Relaxed surfaces of CdZn3O4 (P21)

Miller indices refer to the conventional cell with roughly a = 5.7 Å, b = 5.3 Å, c = 6.6 Å, beta = 90.0°. A slab's termination, or an adsorbate's site, needn't be the most stable one. Unless it was free, the lattice is the bulk crystal's, which may come from another functional.

A (102) slab (8 Cd, 32 O and 24 Zn atoms), relaxed in r2SCAN+rVV10:
64
Lattice="5.2662 0 0 0 13.3336 0 0 0 24.2499" pbc="T T F"
O 3.291 1.876 7.14
O 3.046 8.352 7.338
O 3.321 11.465 7.289
Cd 5.143 8.37 7.466
Zn 5.075 1.789 7.6
O 3.322 5.024 7.586
Zn 5.109 11.644 7.702
Zn 5.14 4.964 7.902
Cd 2.666 0.029 7.983
O 0.473 0.065 8.099
Zn 2.658 3.338 8.19
Zn 2.663 6.697 8.209
Zn 2.657 9.979 8.29
O 0.694 3.297 8.373
O 0.701 6.603 8.377
O 0.693 10.119 8.454
O 3.341 3.135 10.108
O 3.344 6.853 10.106
O 3.318 10.022 10.22
O 3.089 13.324 10.223
Cd 0.032 0.004 10.291
Zn 0.021 3.29 10.291
Zn 0.026 6.759 10.257
Zn 0.017 9.976 10.335
O 0.477 5.029 11.05
Cd 2.707 5.003 11.029
Zn 2.672 8.38 11.089
Zn 2.67 11.645 11.117
Zn 2.678 1.646 11.176
O 0.695 8.34 11.189
O 0.712 1.797 11.31
O 0.706 11.532 11.281
O 3.345 8.206 12.94
O 3.34 11.805 12.969
O 3.329 1.663 13.061
Zn 0.045 8.357 13.074
Zn 0.037 11.692 13.133
Zn 0.039 1.623 13.161
Cd 0.074 5 13.22
O 3.11 4.974 13.2
Zn 2.65 0.027 13.915
Zn 2.66 3.244 13.993
Zn 2.654 6.712 13.959
O 0.456 10.013 14.027
Cd 2.665 9.999 13.959
O 0.685 13.314 14.03
O 0.711 3.15 14.144
O 0.707 6.868 14.142
O 3.326 13.217 15.796
O 3.334 3.4 15.873
O 3.327 6.706 15.877
Zn 0.024 0.024 15.959
Zn 0.03 3.306 16.041
Zn 0.025 6.665 16.06
O 3.107 9.937 16.151
Zn 2.507 5.038 16.348
Cd 0.033 9.974 16.267
Zn 2.476 11.692 16.548
Zn 2.442 8.214 16.65
O 0.689 4.979 16.664
Cd 2.51 1.633 16.784
O 0.413 1.651 16.911
O 0.687 11.872 16.961
O 0.658 8.127 17.11

A (001) slab (4 Cd, 16 O and 12 Zn atoms), relaxed in r2SCAN+rVV10:
32
Lattice="5.2662 0 0 0 5.7752 0 0 0 26.3452" pbc="T T F"
O 3.321 0.516 7.09
Zn 5.124 0.741 7.481
O 0.712 2.401 7.468
Zn 2.54 2.123 7.621
Cd 2.667 5.193 8.837
O 0.456 5.266 8.835
Zn 0.032 3.366 8.994
O 3.339 3.143 9.056
Cd 0.04 0.536 10.721
O 3.077 0.513 10.731
O 0.687 2.632 10.721
Zn 2.651 2.434 10.772
Zn 2.652 5.261 12.341
Zn 0.022 3.398 12.402
O 3.305 3.395 12.364
O 0.688 5.234 12.497
O 3.321 0.544 13.848
Zn 2.655 2.38 13.944
Zn 0.019 0.517 14.004
O 0.672 2.383 13.981
O 3.32 3.146 15.625
Zn 0.018 3.345 15.574
Cd 2.673 5.243 15.624
O 0.443 5.265 15.615
O 0.706 2.636 17.289
Zn 2.665 2.413 17.352
O 3.089 0.513 17.51
Cd 0.034 0.585 17.508
Zn 5.173 3.656 18.724
O 3.345 3.378 18.877
Zn 2.491 5.037 18.864
O 0.688 5.263 19.255

A (30-2) slab (14 Cd, 56 O and 42 Zn atoms), relaxed in r2SCAN+rVV10:
112
Lattice="5.2662 0 0 0 23.1019 0 0 0 24.7361" pbc="T T F"
O 0.669 20.968 7.155
O 3.326 2.332 7.253
O 3.099 7.358 7.276
Cd 5.234 7.49 7.365
O 0.485 9.563 7.386
O 3.322 19.094 7.43
O 0.674 4.226 7.472
Cd 2.617 9.422 7.506
O 3.334 13.503 7.545
O 0.694 15.383 7.543
Zn 2.477 20.744 7.524
Zn 5.143 2.532 7.633
Zn 5.154 19.331 7.613
Zn 2.508 3.957 7.693
Zn 5.18 13.692 7.733
Zn 2.536 15.187 7.722
Cd 2.684 1.003 8.821
O 0.461 1.18 8.9
O 0.695 12.387 8.907
O 3.082 21.965 8.904
Cd 0.035 22.144 8.85
Zn 0.039 10.532 8.985
Zn 2.658 12.441 9.009
Zn 0.024 16.427 9.031
O 3.323 16.424 8.973
Zn 2.651 18.248 9.038
O 0.674 18.287 9.047
Zn 2.67 6.752 9.071
O 3.339 10.629 9.141
Zn 0.025 4.925 9.189
O 3.321 4.889 9.205
O 0.716 6.738 9.277
O 3.329 7.908 10.535
O 0.691 3.761 10.615
Zn 2.639 21.103 10.64
Zn 0.011 1.93 10.687
O 3.313 1.961 10.731
Zn 2.654 3.794 10.715
Zn 0.031 7.891 10.699
O 0.677 9.757 10.74
O 0.448 15.472 10.729
Zn 0.013 19.226 10.675
O 3.292 19.225 10.686
O 0.66 21.093 10.73
Zn 2.662 9.753 10.769
Cd 0.042 13.319 10.787
O 3.082 13.25 10.782
Cd 2.67 15.385 10.792
O 3.312 22.246 12.081
O 0.696 18.19 12.184
Zn 0.019 22.207 12.22
O 0.672 0.977 12.276
Zn 2.659 0.995 12.298
Cd 2.687 6.786 12.288
O 0.469 6.897 12.335
Zn 2.66 18.288 12.313
O 3.102 4.651 12.401
Cd 0.054 4.762 12.448
Zn 0.026 10.553 12.438
Zn 0.027 16.361 12.423
O 3.305 10.571 12.46
Zn 2.652 12.443 12.516
O 3.329 16.46 12.552
O 0.679 12.404 12.655
Cd 0.037 19.265 13.944
Cd 2.675 21.331 13.949
Zn 0.029 1.795 13.967
O 3.31 1.791 13.996
Zn 2.665 3.657 14.037
Zn 0.021 7.754 14.021
O 0.68 9.587 14.005
Zn 2.644 9.618 14.049
O 3.293 13.557 14.006
O 3.081 19.178 14.007
O 0.449 21.4 13.955
O 3.324 7.787 14.121
Zn 0.006 13.547 14.096
O 0.659 15.425 14.05
Zn 2.646 15.424 14.061
O 0.696 3.64 14.201
O 3.35 4.81 15.459
Zn 2.658 6.623 15.547
O 0.688 6.659 15.531
O 0.706 0.919 15.595
Zn 0.037 4.796 15.665
Zn 0.018 16.402 15.698
O 3.307 16.363 15.689
Zn 2.657 18.223 15.705
Zn 0.025 22.208 15.727
Zn 2.672 1.016 15.751
O 3.094 10.368 15.836
O 0.449 12.685 15.832
O 0.69 18.226 15.763
O 3.328 22.263 15.829
Cd 0.051 10.545 15.915
Cd 2.668 12.506 15.886
Zn 5.141 7.591 17.043
Zn 5.169 19.463 17.014
Zn 2.547 20.958 17.003
Zn 2.51 9.016 17.103
Zn 2.521 15.319 17.123
Cd 5.25 2.126 17.23
Zn 5.11 13.905 17.212
O 3.327 19.267 17.193
O 0.701 21.147 17.191
O 3.307 7.322 17.264
O 0.689 15.556 17.306
O 3.118 1.985 17.35
Cd 2.601 4.058 17.371
O 0.466 4.19 17.46
O 0.692 9.216 17.483
O 3.302 13.681 17.581

A (10-1) slab (6 Cd, 24 O and 18 Zn atoms), relaxed in r2SCAN+rVV10 with the first 16 atoms held:
48
Lattice="5.2662 0 0 0 8.8228 0 0 0 26.7917" pbc="T T F"
Cd 0.027 4.021 11.576
O 3.074 3.962 11.554
Cd 2.66 6.059 11.938
O 0.441 6.119 11.96
Zn 0.01 0.896 12.641
O 3.288 0.916 12.677
Zn 2.641 2.759 13.045
O 0.666 2.681 13.182
Zn 0.007 6.617 13.801
O 3.311 6.676 13.915
O 0.678 8.445 13.963
Zn 2.64 8.504 14.078
O 3.299 3.617 14.697
Zn 0.008 3.539 14.833
O 0.655 5.382 15.201
Zn 2.643 5.402 15.238
O 3.05 7.697 7.076
Cd 5.164 7.848 7.258
O 0.444 1.048 7.534
Cd 2.567 0.86 7.644
O 3.314 4.777 8.463
Zn 2.657 6.575 8.613
Zn 5.15 4.824 8.7
O 0.686 6.548 8.818
Zn 0.009 1.557 9.343
O 3.317 1.639 9.509
O 0.7 3.374 9.598
Zn 2.655 3.468 9.688
O 3.299 7.431 10.338
Zn 5.265 7.378 10.512
O 0.658 0.386 10.831
Zn 2.646 0.387 10.872
O 3.075 0.181 15.925
Cd 0.037 0.307 15.91
Cd 2.661 2.28 16.295
O 0.436 2.395 16.373
Zn 0.019 5.894 17.048
O 3.302 5.919 17.031
Zn 2.64 7.744 17.409
O 0.674 7.703 17.461
Zn 2.501 4.643 18.22
Zn 0.022 2.949 18.295
O 3.313 2.921 18.352
O 0.664 4.738 18.43
Zn 5.168 8.725 18.897
O 3.32 8.521 19.044
Zn 2.524 1.378 19.213
O 0.68 1.52 19.417

A (100) slab (4 Cd, 16 O and 12 Zn atoms), relaxed in r2SCAN+rVV10 with the first 16 atoms held:
32
Lattice="5.2662 0 0 0 6.6671 0 0 0 24.1113" pbc="T T F"
O 0.441 0.948 10.033
O 0.678 4.018 10.024
Cd 2.66 0.889 10.055
Zn 2.64 4.137 10.072
Zn 0.007 2.53 11.098
O 3.311 2.649 11.146
O 3.074 5.719 11.138
Cd 0.027 5.778 11.115
O 0.655 2.513 12.965
Zn 2.643 2.552 12.98
Zn 2.641 5.786 13.052
O 0.666 5.816 13.207
O 3.299 0.848 13.739
Zn 0.008 0.878 13.894
Zn 0.01 4.112 13.966
O 3.288 4.151 13.98
O 0.663 2.514 7.27
Zn 2.496 2.525 7.51
O 0.672 5.817 7.45
Zn 2.518 5.813 7.58
O 3.329 0.846 7.915
Zn 0.046 0.866 8.035
Zn 0.045 4.127 8.115
O 3.309 4.153 8.169
O 0.463 0.903 15.817
O 0.704 4.045 15.812
Cd 2.659 0.876 15.886
Zn 2.662 4.148 15.919
Zn 5.072 2.534 16.508
Cd 5.149 5.755 16.815
O 3.287 2.637 16.922
O 3.047 5.728 16.934

A (101) slab (6 Cd, 24 O and 18 Zn atoms), relaxed in r2SCAN+rVV10 with the first 19 atoms held:
48
Lattice="5.2662 0 0 0 8.8184 0 0 0 26.9622" pbc="T T F"
O 0.678 6.449 11.04
Zn 2.64 6.571 10.998
O 3.299 2.707 11.556
Zn 0.008 2.831 11.654
Zn 2.641 0.949 12.17
O 0.666 1.073 12.267
Zn 0.007 6.028 12.826
O 3.311 6.149 12.784
O 0.441 4.135 13.057
Cd 2.66 4.105 13.112
O 3.288 0.322 13.942
Zn 0.01 0.283 13.957
O 0.655 7.238 14.248
Zn 2.643 7.277 14.233
O 3.074 3.425 15.134
Cd 0.027 3.455 15.078
O 0.678 1.411 15.406
Zn 2.64 1.532 15.364
O 3.299 6.487 15.923
O 3.321 7.63 7.287
Zn 5.141 7.576 7.666
O 0.701 5.931 7.944
Zn 2.552 6.121 8.06
O 3.299 2.442 8.335
O 0.455 0.365 8.605
Cd 2.669 0.417 8.573
Zn 5.106 2.179 8.673
Zn 0.016 5.246 9.614
O 3.309 5.301 9.649
Zn 2.65 3.437 9.831
O 0.676 3.398 9.893
Cd 0.017 8.498 10.704
O 3.056 8.484 10.7
Zn 0.006 6.614 16.028
Zn 2.61 4.766 16.473
O 0.654 4.862 16.641
O 3.322 1.059 17.144
Zn 0.018 0.948 17.211
O 0.429 7.879 17.482
Cd 2.649 7.852 17.558
Zn 2.491 2.395 18.202
O 3.307 4.124 18.265
Zn 0.015 4.022 18.395
O 0.669 2.219 18.475
Cd 5.189 7.024 19.426
Zn 2.47 5.376 19.485
O 3.07 7.149 19.557
O 0.666 5.102 19.853

A (001) slab (4 Cd, 16 O and 12 Zn atoms), relaxed in r2SCAN+rVV10:
32
Lattice="5.2662 0 0 0 5.7752 0 0 0 26.014" pbc="T T F"
O 3.087 0.491 7.172
Cd 5.206 0.6 7.229
O 0.703 2.576 7.284
Zn 2.519 2.234 7.602
Zn 2.646 5.244 8.77
Zn 0.03 3.389 8.903
O 3.311 3.395 8.929
O 0.684 5.233 8.931
O 3.315 0.548 10.306
Zn 0.017 0.508 10.45
O 0.67 2.374 10.519
Zn 2.651 2.376 10.528
O 0.452 5.236 12.047
Zn 0.023 3.321 12.123
Cd 2.68 5.261 12.097
O 3.319 3.166 12.183
O 0.686 2.609 13.831
Cd 0.047 0.514 13.917
Zn 2.656 2.455 13.891
O 3.085 0.539 13.967
Zn 0.017 3.399 15.486
O 3.303 3.401 15.495
Zn 2.65 5.267 15.564
O 0.682 5.228 15.708
O 3.317 0.543 17.083
O 0.678 2.381 17.085
Zn 2.663 2.386 17.111
Zn 0.013 0.531 17.244
Zn 5.152 3.541 18.412
O 3.336 3.199 18.73
Cd 2.573 5.175 18.785
O 0.454 5.284 18.842

A (101) slab (6 Cd, 24 O and 18 Zn atoms), relaxed in r2SCAN+rVV10 with the first 16 atoms held:
48
Lattice="5.2662 0 0 0 8.8184 0 0 0 26.6489" pbc="T T F"
Cd 0.027 4.714 11.556
O 3.074 4.684 11.612
Zn 2.64 2.791 11.843
O 0.678 2.669 11.884
O 3.299 7.745 12.401
Zn 0.008 7.869 12.499
Zn 2.641 5.988 13.015
O 0.666 6.112 13.112
O 3.311 2.369 13.629
Zn 0.007 2.248 13.671
O 0.441 0.355 13.901
Cd 2.66 0.325 13.957
Zn 0.01 5.322 14.802
O 3.288 5.36 14.787
O 0.655 3.458 15.093
Zn 2.643 3.497 15.078
O 3.056 1.028 7.099
Cd 5.15 0.882 7.185
O 0.671 7.763 7.469
Zn 2.466 8.181 7.71
O 3.322 3.958 8.145
Zn 5.132 3.939 8.541
Zn 2.648 2.231 8.581
O 0.677 2.23 8.736
Zn 0.009 7.304 9.216
O 3.323 7.459 9.257
O 0.469 5.433 9.548
Cd 2.67 5.407 9.558
O 3.287 1.576 10.419
Zn 0.001 1.489 10.473
O 0.657 8.461 10.723
Zn 2.638 8.553 10.745
Cd 0.038 8.413 15.887
O 3.074 8.421 15.976
Zn 2.635 6.526 16.228
O 0.675 6.383 16.3
O 3.305 2.775 16.777
Zn 0.009 2.902 16.907
Zn 2.632 1.02 17.299
O 0.669 1.103 17.368
O 3.304 6.086 18.069
Zn 0.014 5.917 18.153
Cd 2.534 4.084 18.317
O 0.419 4.058 18.396
Zn 5.125 0.146 18.841
O 3.294 0.432 19.033
Zn 2.501 7.551 19.036
O 0.67 7.338 19.298

A (10-1) slab (6 Cd, 24 O and 18 Zn atoms), relaxed in r2SCAN+rVV10 with the first 16 atoms held:
48
Lattice="5.2662 0 0 0 8.8228 0 0 0 26.8533" pbc="T T F"
Zn 0.007 1.577 11.554
O 3.311 1.635 11.668
O 0.678 3.405 11.717
Zn 2.64 3.464 11.831
O 3.299 7.4 12.45
Zn 0.008 7.321 12.587
O 0.655 0.342 12.955
Zn 2.643 0.362 12.991
Cd 0.027 4.021 13.694
O 3.074 3.962 13.672
O 0.441 6.119 14.078
Cd 2.66 6.059 14.056
Zn 0.01 0.896 14.758
O 3.288 0.916 14.794
Zn 2.641 2.759 15.162
O 0.666 2.681 15.299
O 3.32 5.255 7.188
O 0.674 7.151 7.286
Zn 5.141 5.468 7.397
Zn 2.473 6.846 7.623
O 3.326 2.332 8.208
Zn 5.129 2.48 8.605
Zn 2.662 4.076 8.576
O 0.687 4.199 8.647
Cd 0.022 7.835 9.223
O 3.085 7.667 9.263
Cd 2.68 0.941 9.67
O 0.478 1.066 9.724
O 3.291 4.708 10.441
Zn 5.265 4.754 10.476
Zn 2.64 6.535 10.813
O 0.665 6.534 10.913
Zn 0.005 6.708 15.887
O 3.303 6.739 16.021
O 0.664 8.518 16.17
Zn 2.63 8.568 16.242
O 3.312 3.559 16.811
Zn 0.014 3.494 16.97
Zn 2.63 5.342 17.239
O 0.661 5.357 17.189
O 3.082 0.251 18.136
Cd 0.048 0.399 18.231
Cd 2.559 2.349 18.435
O 0.435 2.484 18.555
Zn 5.133 6.094 18.811
O 3.299 5.812 19.007
Zn 2.501 7.505 19.127
O 0.682 7.613 19.524

A (102) slab (12 Cd, 48 O and 36 Zn atoms), relaxed in r2SCAN+rVV10 with the first 32 atoms held:
96
Lattice="5.2662 0 0 0 13.3336 0 0 0 30.0254" pbc="T T F"
O 3.299 8.157 12.965
Zn 0.008 8.307 13.017
O 3.311 11.812 12.998
Zn 0.01 1.652 13.14
O 3.288 1.684 13.113
Zn 0.007 11.711 13.078
Cd 0.027 5.017 13.16
O 3.074 5.006 13.222
O 0.441 9.998 13.915
Zn 2.643 0.018 13.998
Cd 2.66 9.988 13.978
O 0.655 13.32 14.025
O 0.678 3.192 14.139
Zn 2.64 3.293 14.06
Zn 2.641 6.698 14.121
O 0.666 6.847 14.172
O 3.311 3.48 15.886
O 3.299 13.159 15.853
Zn 0.008 13.308 15.905
Zn 0.007 3.379 15.965
Zn 0.01 6.654 16.027
O 3.288 6.686 16.001
Cd 0.027 10.018 16.048
O 3.074 10.008 16.11
O 0.441 1.666 16.803
Cd 2.66 1.655 16.866
O 0.655 4.988 16.912
Zn 2.643 5.02 16.886
Zn 2.64 8.295 16.948
O 0.678 8.194 17.027
Zn 2.641 11.699 17.008
O 0.666 11.848 17.06
O 3.274 1.878 7.155
O 3.04 8.359 7.337
O 3.312 11.465 7.32
Cd 5.139 8.38 7.429
Zn 5.066 1.789 7.58
O 3.308 5.019 7.58
Zn 5.109 11.644 7.706
Zn 5.13 4.961 7.871
Cd 2.662 0.032 8.01
O 0.467 0.069 8.085
Zn 2.648 3.34 8.213
Zn 2.653 6.698 8.195
O 0.688 6.604 8.334
Zn 2.652 9.972 8.317
O 0.679 3.296 8.361
O 0.685 10.112 8.45
O 3.316 3.145 10.131
O 3.323 6.857 10.092
Zn 0.005 6.76 10.204
O 3.3 10.02 10.249
Cd 0.02 0.027 10.273
O 3.076 0.008 10.25
Zn 5.265 3.297 10.27
Zn 0.002 9.975 10.326
O 0.462 5.039 11.014
Cd 2.692 5.023 11.056
Zn 2.658 8.365 11.114
Zn 2.661 11.655 11.143
Zn 2.667 1.658 11.224
O 0.676 8.325 11.161
O 0.691 11.546 11.245
O 0.693 1.814 11.31
O 3.326 4.858 18.715
Zn 0.034 5.014 18.801
O 3.324 8.459 18.78
Zn 0.028 8.351 18.883
Zn 0.025 11.64 18.911
O 3.309 11.681 18.865
Cd 0.059 1.65 18.969
O 3.096 1.633 19.011
Zn 2.635 10.031 19.699
Zn 2.632 3.375 19.755
Cd 2.653 6.645 19.752
O 0.442 6.664 19.775
O 0.667 9.986 19.777
Zn 2.638 13.246 19.822
O 0.683 3.528 19.894
O 0.689 13.148 19.933
O 3.318 9.894 21.576
O 3.321 0.068 21.692
O 3.312 3.376 21.664
Zn 0.019 10.034 21.708
Zn 0.014 3.332 21.812
Zn 0.02 13.308 21.83
O 3.1 6.603 21.94
Cd 0.029 6.641 22.016
Zn 2.497 1.711 22.155
Zn 2.475 8.362 22.319
O 0.675 1.653 22.445
Zn 2.433 4.883 22.445
Cd 2.506 11.626 22.597
O 0.679 8.541 22.705
O 0.407 11.647 22.689
O 0.641 4.794 22.871
